Relaxed structures: Pnna BiNbO4(010) on C2/c BiO2(100)

1 cell of BiNbO4(010) on 1 of BiO2(100), with [001] along [010]; the film is strained by +3.7% and −2.1% in the plane and −1.3% along its normal. The learned potential PET-MAD placed the film on the substrate, for up to three pairs of terminations. DFT then relaxed up to 6 Å on each side of the interface, with the rest of the substrate held and the rest of the film rigid, and the same atoms of each slab alone.

The interface (24 Bi, 8 Nb and 64 O atoms), relaxed in r2SCAN+rVV10:
96
Lattice="5.1653 0 0 0 5.5623 0 0 0 60.48" pbc="T T F"
Bi 3.697 1.939 7.573
O 4.634 3.796 8.042
O 0.402 1.126 8.104
O 2.357 3.048 9.069
O 3.01 0.514 9.186
Bi 1.235 1.476 9.948
Bi 3.931 4.289 9.898
O 4.843 2.612 10.833
O 0.382 5.327 10.789
O 3.03 4.745 11.707
O 2.124 1.957 11.762
Bi 3.802 1.066 12.841
Bi 1.363 3.847 12.841
O 2.144 0.163 13.937
O 3.021 2.945 13.937
O 0.334 2.335 14.911
O 4.831 5.116 14.911
Bi 1.291 0.657 15.771
Bi 3.874 3.438 15.771
O 2.917 1.76 16.63
O 2.249 4.541 16.63
O 0.438 1.15 17.604
O 4.727 3.931 17.604
Bi 3.946 0.247 18.7
Bi 1.22 3.028 18.7
O 4.727 2.126 19.796
O 0.438 4.907 19.796
O 2.249 1.516 20.77
O 2.917 4.297 20.77
Bi 3.874 2.619 21.629
Bi 1.291 5.4 21.629
O 4.831 0.941 22.489
O 0.334 3.722 22.489
O 2.144 0.331 23.463
O 3.021 3.112 23.463
Bi 1.363 2.209 24.559
Bi 3.802 4.991 24.559
O 3.024 1.312 25.648
O 2.14 4.094 25.647
O 0.338 0.71 26.633
O 4.826 3.488 26.632
Bi 3.868 1.809 27.48
Bi 1.293 4.591 27.479
O 2.934 0.115 28.326
O 2.226 2.896 28.325
O 4.709 2.317 29.312
O 0.457 5.099 29.312
Bi 1.175 1.463 30.419
Bi 3.987 4.244 30.414
O 4.708 0.544 31.527
O 0.452 3.325 31.527
O 2.676 2.283 32.577
O 2.482 5.065 32.576
Nb 3.883 1.044 33.258
Nb 1.277 3.825 33.257
O 0.08 2.121 33.929
O 5.077 4.902 33.928
O 3.022 0.656 35.001
O 2.137 3.438 35
Bi 1.433 1.553 36.147
Bi 3.727 4.333 36.143
O 3.019 2.454 37.292
O 2.141 5.235 37.291
O 5.157 0.851 38.338
O 0.006 3.633 38.336
Nb 3.87 1.994 39.022
Nb 1.29 4.776 39.024
O 2.556 0.882 39.71
O 2.606 3.663 39.71
O 4.728 2.442 40.756
O 0.431 5.22 40.756
Bi 1.142 1.533 41.908
Bi 4.014 4.311 41.902
O 0.438 3.414 43.049
O 4.721 0.631 43.05
O 2.574 2.221 44.102
O 2.578 5.005 44.104
Nb 3.87 1.085 44.785
Nb 1.286 3.866 44.787
O 0.013 2.207 45.468
O 5.141 4.986 45.47
O 3.017 0.645 46.525
O 2.143 3.423 46.523
Bi 1.433 1.553 47.672
Bi 3.727 4.333 47.668
O 3.101 2.389 48.718
O 2.101 5.189 48.804
O 4.934 0.51 49.843
O 0.168 3.311 49.821
Nb 3.974 1.949 50.471
Nb 1.334 4.627 50.557
O 2.344 0.98 51.089
O 2.732 3.605 51.078
O 4.758 2.076 52.23
O 0.709 5 52.361
Bi 1.363 1.31 52.917

The strained slab of Pnna BiNbO4(010) alone (8 Bi, 8 Nb and 32 O atoms), relaxed in r2SCAN+rVV10:
48
Lattice="5.1653 0 0 0 5.5623 0 0 0 35.84" pbc="T T F"
Bi 3.636 4.137 6.987
O 4.486 0.501 7.439
O 0.366 3.481 7.535
O 2.837 2.496 8.464
O 2.529 5.028 8.617
Nb 3.886 1.078 9.127
Nb 1.151 3.768 9.263
O 0.156 2.124 9.874
O 5.107 4.987 9.906
O 3.007 0.71 10.896
O 2.124 3.465 10.988
Bi 1.432 1.585 12.1
Bi 3.726 4.365 12.096
O 3.018 2.486 13.245
O 2.14 5.267 13.244
O 5.157 0.883 14.291
O 0.005 3.665 14.289
Nb 3.869 2.026 14.975
Nb 1.289 4.808 14.977
O 2.556 0.914 15.662
O 2.605 3.695 15.663
O 4.727 2.474 16.709
O 0.43 5.252 16.709
Bi 1.141 1.565 17.86
Bi 4.014 4.343 17.855
O 4.72 0.663 19.003
O 0.437 3.446 19.002
O 2.574 2.253 20.055
O 2.578 5.037 20.057
Nb 3.87 1.117 20.738
Nb 1.286 3.898 20.739
O 0.012 2.239 21.421
O 5.14 5.018 21.423
O 3.016 0.677 22.478
O 2.142 3.455 22.476
Bi 1.432 1.585 23.625
Bi 3.726 4.365 23.62
O 3.1 2.421 24.671
O 2.1 5.221 24.757
O 4.933 0.542 25.796
O 0.167 3.343 25.774
Nb 3.974 1.981 26.424
Nb 1.334 4.659 26.509
O 2.343 1.012 27.042
O 2.731 3.637 27.031
O 4.757 2.108 28.183
O 0.708 5.032 28.314
Bi 1.362 1.342 28.87
